Relaxed structures from a DFT study of SF6 adsorbed on bare InP(110)

They can include metastable forms and reference structures, such as a clean host or a free molecule. Learned potentials proposed many of the starting structures, and made any amorphous part.

A slab (F6In30P30S), relaxed in r2SCAN+rVV10 with the first 24 atoms held:
67
Lattice="12.4857 0 0 0 11.7716 0 0 0 30" pbc="T T F"
P 2.082 1.655 5
P 6.243 1.657 5.001
P 10.404 1.655 5
P 2.081 7.543 5.002
P 6.243 7.545 5.001
P 10.405 7.543 5.002
In 0 0.414 5.651
In 4.163 0.413 5.651
In 8.323 0.413 5.651
In 0 6.3 5.651
In 4.162 6.301 5.651
In 8.323 6.301 5.651
In 2.083 2.927 7.23
In 6.243 2.928 7.231
In 10.403 2.927 7.23
In 2.08 8.813 7.234
In 6.243 8.815 7.232
In 10.406 8.813 7.234
P 0 4.403 7.308
P 4.162 4.407 7.311
P 8.323 4.407 7.311
P 0 10.293 7.313
P 4.161 10.292 7.313
P 8.325 10.292 7.313
In -0.001 0.014 9.389
In 4.161 0.013 9.389
In 8.323 0.011 9.391
P 2.081 1.512 9.39
P 6.243 1.511 9.392
P 10.403 1.511 9.391
In 4.163 5.895 9.391
In 8.323 5.896 9.388
In 12.484 5.892 9.388
P 2.08 7.39 9.389
P 6.243 7.395 9.39
P 10.405 7.394 9.391
In 2.08 2.929 11.548
In 10.401 2.931 11.549
P 4.162 4.407 11.472
P 8.322 4.41 11.465
P 12.484 4.406 11.471
In 2.08 8.81 11.545
In 6.239 8.814 11.549
In 10.406 8.813 11.55
P 0.001 10.291 11.464
P 4.159 10.291 11.464
P 8.323 10.29 11.469
In 6.244 2.929 11.552
In 0.004 0.411 13.123
In 4.158 0.411 13.125
In 8.322 0.413 13.128
In 4.163 6.303 13.131
In 8.322 6.3 13.132
In 12.483 6.302 13.131
P 6.238 1.65 13.781
P 10.408 1.649 13.775
P 2.08 1.656 13.779
P 2.079 7.544 13.779
P 6.242 7.547 13.779
P 10.404 7.545 13.779
F 8.205 4.333 15.102
F 10.072 4.447 16.318
F 8.484 5.978 16.584
F 8.587 2.841 16.713
S 8.54 4.405 16.665
F 7.002 4.373 16.98
F 8.869 4.484 18.195

A slab (F6In30P30S), relaxed in r2SCAN+rVV10 with the first 24 atoms held:
67
Lattice="12.4857 0 0 0 11.7716 0 0 0 30" pbc="T T F"
P 2.082 1.655 5
P 6.243 1.657 5.001
P 10.404 1.655 5
P 2.081 7.543 5.002
P 6.243 7.545 5.001
P 10.405 7.543 5.002
In 0 0.414 5.651
In 4.163 0.413 5.651
In 8.323 0.413 5.651
In 0 6.3 5.651
In 4.162 6.301 5.651
In 8.323 6.301 5.651
In 2.083 2.927 7.23
In 6.243 2.928 7.231
In 10.403 2.927 7.23
In 2.08 8.813 7.234
In 6.243 8.815 7.232
In 10.406 8.813 7.234
P 0 4.403 7.308
P 4.162 4.407 7.311
P 8.323 4.407 7.311
P 0 10.293 7.313
P 4.161 10.292 7.313
P 8.325 10.292 7.313
In 0 0.014 9.389
In 4.162 0.013 9.389
In 8.324 0.011 9.391
P 2.081 1.511 9.39
P 6.243 1.511 9.391
P 10.404 1.511 9.392
In 4.163 5.896 9.391
In 8.323 5.897 9.387
In 12.484 5.892 9.388
P 2.08 7.39 9.389
P 6.243 7.396 9.39
P 10.405 7.394 9.391
In 2.081 2.929 11.548
P -0.001 4.406 11.471
P 4.162 4.407 11.472
P 8.323 4.411 11.462
In 2.08 8.81 11.545
In 6.241 8.814 11.549
In 10.407 8.814 11.549
P 0.002 10.291 11.464
P 4.159 10.29 11.464
P 8.324 10.291 11.47
In 6.245 2.93 11.55
In 10.402 2.93 11.55
In 0.003 0.411 13.123
In 4.157 0.41 13.123
In 8.323 0.414 13.13
In 4.163 6.303 13.131
In 8.323 6.3 13.129
In 12.484 6.302 13.13
P 6.237 1.65 13.778
P 2.08 1.656 13.778
P 10.409 1.651 13.779
P 2.08 7.543 13.779
P 6.243 7.546 13.779
P 10.405 7.545 13.779
F 8.323 4.286 15.04
F 6.723 4.364 16.593
S 8.293 4.352 16.639
F 8.302 5.926 16.553
F 8.286 2.787 16.691
F 9.864 4.35 16.653
F 8.264 4.426 18.204

A slab (F6In30P30S), relaxed in r2SCAN+rVV10 with the first 24 atoms held:
67
Lattice="12.4857 0 0 0 11.7716 0 0 0 30" pbc="T T F"
P 2.082 1.655 5
P 6.243 1.657 5.001
P 10.404 1.655 5
P 2.081 7.543 5.002
P 6.243 7.545 5.001
P 10.405 7.543 5.002
In 0 0.414 5.651
In 4.163 0.413 5.651
In 8.323 0.413 5.651
In 0 6.3 5.651
In 4.162 6.301 5.651
In 8.323 6.301 5.651
In 2.083 2.927 7.23
In 6.243 2.928 7.231
In 10.403 2.927 7.23
In 2.08 8.813 7.234
In 6.243 8.815 7.232
In 10.406 8.813 7.234
P 0 4.403 7.308
P 4.162 4.407 7.311
P 8.323 4.407 7.311
P 0 10.293 7.313
P 4.161 10.292 7.313
P 8.325 10.292 7.313
In 0.002 0.011 9.392
In 4.162 0.011 9.388
In 8.322 0.01 9.392
P 2.082 1.51 9.39
P 6.243 1.51 9.39
P 10.405 1.507 9.388
In 0 5.895 9.386
In 4.162 5.896 9.391
In 8.324 5.898 9.389
P 2.081 7.394 9.392
P 6.243 7.396 9.392
P 10.406 7.395 9.391
In 2.08 2.928 11.549
In 6.245 2.928 11.549
In 10.405 2.925 11.545
P 4.162 4.406 11.47
P 8.326 4.405 11.464
P 12.484 4.404 11.463
In 10.405 8.815 11.548
P 0.001 10.293 11.471
P 4.162 10.296 11.462
P 8.324 10.292 11.472
In 2.083 8.816 11.55
In 6.241 8.816 11.55
In 0.002 0.416 13.131
In 4.163 0.413 13.129
In 8.323 0.416 13.13
In 4.162 6.301 13.13
In 8.328 6.297 13.123
In 12.482 6.296 13.122
P 2.082 1.659 13.779
P 6.243 1.659 13.778
P 10.405 1.657 13.779
P 2.076 7.536 13.778
P 6.248 7.536 13.779
P 10.405 7.541 13.779
F 4.173 10.169 15.039
F 4.165 0.037 16.553
F 2.584 10.249 16.602
S 4.154 10.234 16.637
F 5.725 10.23 16.64
F 4.144 8.669 16.689
F 4.136 10.307 18.203

A slab (F6In30P30S), relaxed in r2SCAN+rVV10 with the first 24 atoms held:
67
Lattice="12.4857 0 0 0 11.7716 0 0 0 30" pbc="T T F"
P 2.082 1.655 5
P 6.243 1.657 5.001
P 10.404 1.655 5
P 2.081 7.543 5.002
P 6.243 7.545 5.001
P 10.405 7.543 5.002
In 0 0.414 5.651
In 4.163 0.413 5.651
In 8.323 0.413 5.651
In 0 6.3 5.651
In 4.162 6.301 5.651
In 8.323 6.301 5.651
In 2.083 2.927 7.23
In 6.243 2.928 7.231
In 10.403 2.927 7.23
In 2.08 8.813 7.234
In 6.243 8.815 7.232
In 10.406 8.813 7.234
P 0 4.403 7.308
P 4.162 4.407 7.311
P 8.323 4.407 7.311
P 0 10.293 7.313
P 4.161 10.292 7.313
P 8.325 10.292 7.313
P 2.079 1.348 9.268
In 4.232 5.985 9.336
In 12.411 5.989 9.333
P 6.282 1.445 9.38
P 10.371 1.423 9.369
In 8.316 5.938 9.396
P 2.081 7.396 9.372
P 6.264 7.495 9.439
P 10.376 7.488 9.439
In 4.217 11.72 9.441
In 8.321 11.65 9.478
In 12.44 11.696 9.455
In 2.077 2.997 11.14
P 4.178 4.384 11.242
P 12.442 4.36 11.219
P 8.316 4.403 11.419
In 2.125 8.952 11.373
In 6.245 2.918 11.48
In 10.374 2.896 11.458
P 8.334 10.19 11.65
In 6.155 8.743 11.745
In 10.501 8.717 11.747
P 0.031 10.38 11.681
P 4.165 10.43 11.67
F 2.309 7.322 12.836
In 8.321 0.442 13.183
In 8.285 6.185 13.22
In 12.473 0.559 13.45
In 0.075 5.521 13.45
In 3.903 5.705 13.381
In 4.176 0.589 13.463
P 2.069 2.192 13.544
P 6.316 1.833 13.8
P 10.341 1.822 13.784
P 6.02 7.245 13.843
P 10.576 7.208 13.857
P 2.044 4.185 14.677
F 0.526 11.078 15.063
F 3.638 11.11 15.082
S 2.101 9.695 15.186
F 0.971 8.607 15.409
F 3.252 8.639 15.438
F 2.079 10.163 16.651

A slab (F6In30P30S), relaxed in r2SCAN+rVV10 with the first 24 atoms held:
67
Lattice="12.4857 0 0 0 11.7716 0 0 0 30" pbc="T T F"
P 2.082 1.655 5
P 6.243 1.657 5.001
P 10.404 1.655 5
P 2.081 7.543 5.002
P 6.243 7.545 5.001
P 10.405 7.543 5.002
In 0 0.414 5.651
In 4.163 0.413 5.651
In 8.323 0.413 5.651
In 0 6.3 5.651
In 4.162 6.301 5.651
In 8.323 6.301 5.651
In 2.083 2.927 7.23
In 6.243 2.928 7.231
In 10.403 2.927 7.23
In 2.08 8.813 7.234
In 6.243 8.815 7.232
In 10.406 8.813 7.234
P 0 4.403 7.308
P 4.162 4.407 7.311
P 8.323 4.407 7.311
P 0 10.293 7.313
P 4.161 10.292 7.313
P 8.325 10.292 7.313
In 4.185 0 9.4
In 8.324 0 9.404
In 12.463 0.001 9.401
P 2.081 1.472 9.351
P 6.248 1.507 9.395
P 10.399 1.507 9.395
In 4.18 5.918 9.38
In 8.324 5.869 9.405
In 12.468 5.915 9.377
P 2.08 7.394 9.396
P 6.265 7.397 9.386
P 10.384 7.396 9.387
In 2.082 3.059 11.339
P 4.2 4.431 11.46
P 8.324 4.371 11.48
P 12.448 4.43 11.459
In 6.249 8.804 11.548
In 10.399 8.804 11.548
P 4.164 10.276 11.456
P 8.324 10.305 11.5
P 12.483 10.277 11.457
In 6.237 2.882 11.577
In 10.41 2.882 11.578
In 2.08 8.802 11.569
In 4.165 6.316 13.135
In 8.324 6.282 13.121
In 12.483 6.315 13.134
In 8.324 0.411 13.196
P 2.082 1.459 13.317
In 4.32 0.154 13.354
In 12.328 0.155 13.355
P 6.254 1.666 13.837
P 10.394 1.667 13.837
P 2.08 7.533 13.797
P 6.255 7.539 13.782
P 10.393 7.539 13.782
F 2.083 2.388 14.662
F 0.438 10.825 15.061
F 3.726 10.819 15.056
S 2.083 11.264 16.329
F 2.08 9.74 16.499
F 0.955 11.512 17.404
F 3.216 11.507 17.401
